Relaxed surfaces of Y4CS3 (I4/mmm)

Miller indices refer to the conventional cell with roughly a = 5.4 Å, c = 10.9 Å. A slab's termination, or an adsorbate's site, needn't be the most stable one. Unless it was free, the lattice is the bulk crystal's, which may come from another functional.

A (001) slab (3 C, 9 S and 12 Y atoms), relaxed in r2SCAN with the first 8 atoms held:
24
Lattice="5.4409 0 0 0 5.4409 0 0 0 29.2287" pbc="T T F"
S 0 0 13.104
Y 2.72 0 13.104
Y 0 2.72 13.104
C 2.72 2.72 13.104
Y 2.72 2.72 15.537
S 2.72 0 15.831
S 0 2.72 15.831
Y 0 0 16.125
S 2.72 2.72 7.47
Y 2.72 0 7.7
Y 0 2.72 7.7
C 0 0 7.827
Y 0 0 10.137
S 2.72 0 10.379
S 0 2.72 10.379
Y 2.72 2.72 10.643
S 2.72 2.72 18.428
C 0 0 18.546
Y 2.72 0 18.589
Y 0 2.72 18.589
Y 0 0 20.9
Y 2.72 2.72 21.105
S 2.72 0 21.429
S 0 2.72 21.429

A (101) slab (3 C, 9 S and 12 Y atoms), relaxed in r2SCAN with the first 8 atoms held:
24
Lattice="5.4409 0 0 -2.7205 6.0948 0 0 0 28.6893" pbc="T T F"
S 0 2.452 12.519
Y 2.72 2.452 12.519
S 2.72 4.892 13.736
Y 0 5.155 13.867
Y 0 1.238 14.953
C 2.72 1.238 14.953
Y 2.72 3.415 16.039
S 0 3.678 16.17
S 0 4.979 7.59
Y 2.72 4.828 8.007
S 0 1.257 8.766
Y 2.72 1.36 9.067
C 2.72 3.673 10.033
Y 0 3.658 10.052
Y 2.72 5.911 11.206
S 2.72 0.002 11.33
S 0 0.054 17.343
Y 2.72 0.056 17.32
S 2.72 2.461 18.677
Y 0 2.766 18.86
C 0 5.042 19.569
Y 2.72 4.987 19.659
Y 2.72 0.82 20.806
S 0 1.091 21.208

A (301) slab (12 C, 36 S and 48 Y atoms), relaxed in r2SCAN:
96
Lattice="5.4409 0 0 0 33.1731 0 0 0 26.0345" pbc="T T F"
S 0 5.542 7.551
S 0 24.835 7.897
Y 2.72 5.518 7.99
S 2.72 8.18 7.983
Y 2.72 25.22 8.192
Y 0 8.41 8.279
Y 2.72 10.752 8.755
S 2.72 13.461 8.815
Y 0 27.405 8.759
C 2.72 27.381 8.832
S 0 30.099 8.822
C 0 10.741 8.851
Y 0 13.093 9.033
Y 2.72 29.754 9.066
S 0 16.144 9.272
S 2.72 32.779 9.323
Y 2.72 16.082 9.713
S 2.72 18.854 9.697
S 0 2.233 9.772
Y 0 32.693 9.767
Y 0 19.135 10.008
Y 2.72 2.464 10.051
C 2.72 4.932 10.243
Y 0 4.932 10.269
Y 2.72 21.44 10.504
C 0 21.416 10.573
Y 0 23.79 10.609
S 2.72 24.18 10.671
Y 2.72 7.449 10.802
S 0 7.635 10.803
Y 0 10.3 11.329
S 2.72 10.313 11.323
S 0 26.885 11.296
Y 2.72 26.891 11.331
S 0 12.999 11.667
Y 2.72 13.223 11.726
S 2.72 29.591 11.688
Y 0 29.819 11.726
C 2.72 15.701 12.024
Y 0 15.704 12.066
C 0 32.305 12.09
Y 2.72 32.292 12.095
Y 2.72 18.16 12.525
S 0 18.386 12.531
Y 0 1.602 12.567
S 2.72 1.807 12.639
S 0 4.503 12.944
Y 2.72 4.517 12.987
Y 0 21.045 13.047
S 2.72 21.059 13.09
S 0 23.755 13.395
S 2.72 7.176 13.503
Y 0 7.402 13.509
Y 2.72 23.96 13.467
Y 0 26.443 13.939
C 2.72 26.43 13.944
C 0 9.861 14.01
Y 2.72 9.858 13.969
Y 0 12.339 14.309
Y 2.72 28.916 14.309
S 0 29.144 14.347
S 2.72 12.563 14.367
S 0 15.249 14.711
Y 2.72 15.262 14.706
Y 0 31.844 14.703
S 2.72 31.85 14.739
S 2.72 17.927 15.232
Y 0 18.113 15.233
S 0 1.382 15.364
Y 2.72 1.772 15.426
Y 0 4.122 15.53
C 2.72 4.146 15.461
C 0 20.63 15.791
Y 2.72 20.63 15.765
Y 2.72 6.427 16.027
Y 0 23.098 15.983
S 0 6.708 16.338
Y 0 9.48 16.322
S 2.72 23.329 16.263
Y 2.72 26.042 16.267
S 0 25.956 16.712
S 2.72 9.418 16.763
Y 2.72 12.469 17.002
Y 0 28.981 16.969
S 0 12.101 17.219
C 2.72 14.821 17.184
S 2.72 28.636 17.212
C 0 31.354 17.203
Y 0 14.81 17.279
Y 2.72 31.33 17.275
Y 0 0.342 17.842
Y 2.72 17.152 17.756
Y 0 20.044 18.044
S 2.72 0.727 18.137
S 0 17.382 18.051
S 2.72 20.02 18.484

A (301) slab (6 C, 18 S and 24 Y atoms), relaxed in r2SCAN with the first 20 atoms held:
48
Lattice="5.4409 0 0 -2.7205 16.5865 0 0 0 25.5872" pbc="T T F"
Y 2.72 7.334 10.733
S 0 7.624 10.781
Y 0 10.314 11.228
S 2.72 10.314 11.228
S 0 13.004 11.675
Y 2.72 13.294 11.724
Y 0 15.694 12.123
C 2.72 15.694 12.123
Y 0 1.508 12.522
S 2.72 1.798 12.57
S 0 4.488 13.017
Y 2.72 4.488 13.017
S 2.72 7.178 13.465
Y 0 7.468 13.513
C 0 9.868 13.912
Y 2.72 9.868 13.912
Y 0 12.268 14.311
S 2.72 12.558 14.359
S 0 15.248 14.806
Y 2.72 15.248 14.806
S 0 5.491 7.549
S 2.72 8.145 7.944
Y 2.72 5.467 7.957
Y 0 8.378 8.24
Y 2.72 10.749 8.672
C 0 10.74 8.783
S 2.72 13.466 8.809
Y 0 13.105 9.025
S 0 16.143 9.322
S 0 2.197 9.755
Y 2.72 16.074 9.765
Y 2.72 2.427 10.006
C 2.72 4.895 10.221
Y 0 4.893 10.283
S 0 1.37 15.365
Y 2.72 1.736 15.403
C 2.72 4.131 15.468
Y 0 4.1 15.576
Y 2.72 6.429 16.005
S 0 6.707 16.325
Y 0 9.466 16.273
S 2.72 9.393 16.707
Y 2.72 12.377 16.99
S 0 12.038 17.221
Y 0 14.735 17.338
C 2.72 14.761 17.257
Y 0 0.353 17.869
S 2.72 0.738 18.152

A (101) slab (6 C, 18 S and 24 Y atoms), relaxed in r2SCAN:
48
Lattice="5.4409 0 0 0 12.1896 0 0 0 29.9065" pbc="T T F"
S 0 5.079 7.585
Y 2.72 4.944 7.993
S 0 1.264 8.703
S 2.72 7.472 8.751
Y 2.72 1.573 9.059
Y 0 7.578 9.111
Y 0 3.702 10.006
C 2.72 3.7 10.005
Y 2.72 9.648 10.273
C 0 9.597 10.363
Y 0 11.863 11.007
S 2.72 0.027 11.229
Y 2.72 5.962 11.225
S 0 6.101 11.328
S 0 2.456 12.443
Y 2.72 2.487 12.487
Y 0 8.519 12.6
S 2.72 8.535 12.629
S 2.72 4.881 13.747
S 0 11.016 13.714
Y 2.72 11.271 13.824
Y 0 5.142 13.865
C 2.72 1.242 14.921
Y 0 1.285 14.9
C 0 7.328 14.986
Y 2.72 7.285 15.007
Y 2.72 3.428 16.042
Y 0 9.488 16.082
S 0 3.689 16.159
S 2.72 9.743 16.193
S 0 0.035 17.277
Y 2.72 0.051 17.307
Y 0 6.083 17.419
S 2.72 6.114 17.464
S 2.72 2.469 18.578
Y 0 2.608 18.681
S 0 8.543 18.677
Y 2.72 8.896 18.899
C 2.72 11.163 19.543
Y 0 11.112 19.633
C 0 4.87 19.901
Y 2.72 4.868 19.901
Y 2.72 0.992 20.796
Y 0 6.997 20.848
S 0 1.098 21.155
S 2.72 7.306 21.204
Y 0 3.627 21.913
S 2.72 3.491 22.321

A (105) slab (12 C, 36 S and 48 Y atoms), relaxed in r2SCAN:
96
Lattice="5.4409 0 0 0 29.31 0 0 0 27.4493" pbc="T T F"
S 0 1.795 7.563
Y 2.72 1.479 7.894
S 0 22.837 8.045
S 2.72 8.082 8.074
Y 2.72 22.87 8.54
Y 0 8.088 8.566
Y 2.72 13.903 8.688
C 0 13.808 8.886
Y 0 28.797 8.926
S 2.72 20.263 9.01
C 2.72 28.824 8.994
S 0 5.516 9.079
Y 2.72 5.651 9.341
Y 0 20.386 9.287
S 2.72 11.566 9.699
S 0 26.302 9.684
Y 0 11.634 9.758
Y 2.72 26.434 9.822
S 0 17.76 9.977
S 2.72 3.006 10.107
Y 0 3.157 10.442
Y 2.72 17.932 10.436
Y 2.72 9.048 10.682
C 0 9.091 10.662
Y 0 15.102 10.742
Y 0 23.799 10.663
C 2.72 23.806 10.662
S 2.72 15.196 11.034
Y 2.72 0.469 11.204
S 0 0.552 11.326
Y 0 6.497 11.727
Y 2.72 21.278 11.67
S 2.72 6.601 11.837
S 0 21.314 11.782
S 0 12.687 12.206
S 2.72 27.308 12.308
Y 2.72 12.757 12.458
Y 0 27.41 12.533
Y 0 18.723 12.628
C 2.72 18.714 12.616
C 0 4.018 12.747
Y 2.72 4.027 12.694
Y 0 10.01 12.97
Y 2.72 24.683 12.999
S 2.72 10.137 13.206
S 0 24.786 13.222
Y 2.72 16.149 13.641
S 0 16.165 13.572
Y 0 1.575 13.808
S 2.72 1.559 13.877
S 0 7.587 14.243
S 2.72 22.248 14.227
Y 2.72 7.714 14.48
Y 0 22.35 14.451
C 2.72 13.706 14.702
Y 0 13.697 14.755
C 0 28.32 14.833
Y 2.72 28.311 14.822
Y 2.72 19.624 14.916
Y 0 4.967 14.991
S 0 19.726 15.141
S 2.72 5.037 15.243
S 0 11.123 15.612
Y 2.72 11.227 15.723
S 2.72 25.72 15.667
Y 0 25.755 15.779
S 2.72 17.172 16.124
Y 0 17.255 16.245
S 0 2.528 16.415
Y 2.72 2.621 16.707
C 2.72 8.633 16.787
Y 0 8.676 16.767
C 0 23.228 16.787
Y 2.72 23.235 16.786
Y 2.72 14.566 17.007
Y 0 29.102 17.014
S 0 14.718 17.343
S 2.72 29.274 17.472
Y 0 20.6 17.627
Y 2.72 6.089 17.691
S 0 6.158 17.751
S 2.72 20.732 17.765
Y 0 12.073 18.109
Y 2.72 26.648 18.162
S 2.72 12.208 18.37
S 0 26.771 18.439
C 0 18.21 18.455
Y 2.72 18.237 18.523
C 2.72 3.916 18.563
Y 0 3.82 18.762
Y 2.72 9.636 18.883
Y 0 24.163 18.91
S 0 9.642 19.375
S 2.72 24.197 19.404
Y 0 16.245 19.555
S 2.72 15.929 19.887

A (314) slab (8 C, 24 S and 32 Y atoms), relaxed in r2SCAN with the first 27 atoms held:
64
Lattice="6.6744 0 0 -2.239 16.6242 0 0 0 28.2395" pbc="T T F"
Y 1.988 13.716 11.859
S 2.239 1.183 12.015
C 4.457 9.495 12.015
Y 0.251 5.275 12.172
S 5.576 2.964 12.743
Y 3.348 7.12 12.743
S 1.119 11.276 12.743
Y -1.109 15.432 12.743
Y -0.229 8.965 13.314
C 2.239 4.745 13.471
S 4.457 13.057 13.471
Y 4.707 0.525 13.627
Y 1.13 2.37 14.198
S 5.576 6.526 14.198
Y 3.348 10.682 14.198
S 1.119 14.838 14.198
Y 4.227 4.214 14.769
S 2.239 8.306 14.926
C -2.218 16.619 14.926
Y 0.251 12.398 15.082
S 3.358 1.775 15.653
Y 1.13 5.931 15.653
S -1.098 10.087 15.653
Y 3.348 14.243 15.653
Y -0.229 16.088 16.224
S 0.021 3.556 16.381
C 2.239 11.868 16.381
S 2.267 15.248 7.703
Y 2.585 2.738 7.954
S 1.125 0.568 8.316
Y 5.37 4.407 8.581
Y 1.055 13.147 8.68
S 0.079 10.619 9.062
C 4.365 2.535 9.34
Y 4.518 14.855 9.254
S 1.131 4.145 9.713
S 3.349 12.41 9.758
Y 1.075 16.509 9.798
Y 5.52 8.504 10.154
Y -0.21 1.781 10.416
S 4.532 5.986 10.512
C -0.021 14.216 10.484
Y 2.359 10.091 10.762
S 1.138 7.709 11.225
Y -1.124 11.901 11.263
S 3.317 16.016 11.302
Y 3.298 3.603 11.38
Y 4.717 7.677 16.607
Y 5.617 1.105 17.054
Y 1.139 9.464 17.095
S 3.323 5.342 17.183
S -1.132 13.637 17.164
C 0.136 7.007 17.645
Y 4.247 11.25 17.666
S 2.104 15.396 17.802
Y 2.625 2.864 18.21
Y 1.231 12.93 18.217
Y 5.687 4.793 18.397
S 1.102 0.628 18.686
S 3.279 8.904 18.679
C 4.794 2.615 18.887
Y 1.871 6.647 19.033
S 1.041 4.242 20.178
Y 6.245 1.999 20.321

A (213) slab (6 C, 18 S and 24 Y atoms), relaxed in r2SCAN with the first 20 atoms held:
48
Lattice="6.6744 0 0 2.2177 11.9625 0 0 0 28.7865" pbc="T T F"
Y 1.13 3.503 12.037
S 2.239 9.484 12.037
Y 4.227 5.403 12.379
S 5.576 11.34 12.542
C 6.696 1.233 13.048
Y 7.805 7.215 13.048
S 3.358 3.089 13.553
Y 4.707 9.026 13.717
S 6.696 4.945 14.059
Y 7.805 10.927 14.059
Y 2.01 0.865 14.401
S 3.358 6.802 14.564
Y 5.587 2.676 15.07
C 6.696 8.658 15.07
S 3.358 10.514 15.575
Y 2.49 4.488 15.739
S 4.478 0.407 16.081
Y 5.587 6.388 16.081
Y 2.01 8.289 16.423
S 1.141 2.263 16.587
Y 2.73 10.551 7.921
S 7.92 8.341 8.34
S 5.62 0.133 9.348
C 4.157 10.101 9.431
Y 7.129 6.083 9.777
S 2.348 2.065 10.133
Y 6.317 9.954 10.119
Y 3.26 8.019 10.192
S 5.639 3.994 10.46
Y 3.326 11.876 11.055
C 2.149 5.975 11.235
S 5.625 7.617 11.441
Y 4.669 1.678 11.522
C 4.486 4.177 17.128
Y 5.613 10.071 17.064
S 1.116 5.989 17.647
Y 2.374 11.96 17.697
Y 3.399 1.876 18.105
S 4.396 7.812 18.212
Y 6.588 3.675 18.429
S 7.798 9.629 18.636
Y 3.402 5.362 18.821
C 4.555 11.596 19.057
S 5.573 1.553 19.722
Y 3.506 9.701 19.965
S 2.172 3.375 20.144
Y 6.604 11.234 20.363
Y 1.303 0.899 20.792

A (112) slab (4 C, 12 S and 16 Y atoms), relaxed in r2SCAN:
32
Lattice="6.6744 0 0 0 7.6946 0 0 0 27.8753" pbc="T T F"
Y 0.917 1.842 7.973
Y 4.911 7.575 8.011
S 3.375 1.845 9.074
S 0.092 3.913 9.247
S 3.401 5.762 9.178
C 6.644 0.323 9.361
Y 2.005 7.646 10.613
Y 5.541 2.014 10.862
Y 2.456 3.849 10.883
Y 5.508 5.646 10.911
C 4.482 3.849 12.326
S 4.444 -0.001 12.364
S 1.148 1.919 12.359
S 1.13 5.746 12.357
Y 6.484 3.84 13.817
Y 3.358 1.94 13.929
Y 3.338 5.787 13.946
Y 0.212 7.688 14.059
C 2.213 0.002 15.549
S 5.565 1.899 15.518
S 2.252 3.847 15.511
S 5.547 5.766 15.517
Y 4.239 0.002 16.992
Y 1.188 1.798 16.964
Y 1.155 5.861 17.014
Y 4.691 3.799 17.262
C 0.052 4.171 18.514
S 6.604 0.066 18.628
S 3.294 1.914 18.697
S 3.321 5.692 18.801
Y 1.784 3.727 19.864
Y 5.779 5.69 19.903

A (314) slab (8 C, 24 S and 32 Y atoms), relaxed in r2SCAN with the first 27 atoms held:
64
Lattice="6.6744 0 0 -2.239 16.6242 0 0 0 28.2395" pbc="T T F"
C 2.239 4.745 11.859
S 4.457 13.057 11.859
Y 4.707 0.525 12.015
Y 1.13 2.37 12.586
S 5.576 6.526 12.586
Y 3.348 10.682 12.586
S 1.119 14.838 12.586
Y 4.227 4.214 13.157
S 2.239 8.306 13.314
C -2.218 16.619 13.314
Y 0.251 12.398 13.471
S 3.358 1.775 14.041
Y 1.13 5.931 14.041
S -1.098 10.087 14.041
Y 3.348 14.243 14.041
Y -0.229 16.088 14.612
S 0.021 3.556 14.769
C 2.239 11.868 14.769
Y 4.707 7.648 14.926
Y 5.587 1.181 15.497
S 3.358 5.337 15.497
Y 1.13 9.493 15.497
S -1.098 13.649 15.497
Y 4.227 11.337 16.067
C 0.021 7.117 16.224
S 2.239 15.429 16.224
Y 2.49 2.897 16.381
Y -1.906 14.581 7.818
S 3.454 12.286 8.099
Y 0.902 16.222 8.426
Y 2.601 9.965 9.215
C -0.106 14.325 9.186
S 1.195 7.684 9.557
S 3.339 15.992 9.565
Y -1.178 11.843 9.83
Y 3.273 3.773 10.012
Y 2.017 13.602 10.246
S 2.342 1.219 10.361
Y 0.212 5.358 10.578
C 4.349 9.598 10.606
S 5.606 2.968 11.066
Y 3.349 7.172 11.138
S 1.126 11.212 11.087
Y -1.157 15.473 11.229
Y -0.246 8.945 11.62
Y 1.173 12.988 16.907
S 1.126 0.542 16.972
Y 5.611 4.75 16.971
S 3.336 8.898 17
Y 2.122 6.511 17.473
S -0.084 10.628 17.67
C 4.511 2.4 17.762
Y -1.03 8.176 18.064
Y -1.808 14.666 18.069
Y 3.418 0.068 18.46
S 1.121 4.189 18.478
S 3.325 12.442 18.53
C 0.361 14.423 18.715
Y -0.044 1.758 19.007
S 4.404 6.027 19.187
Y 3.432 3.487 19.546
S 3.356 15.976 19.982
Y 1.788 13.826 20.177
S 2.206 1.408 20.558
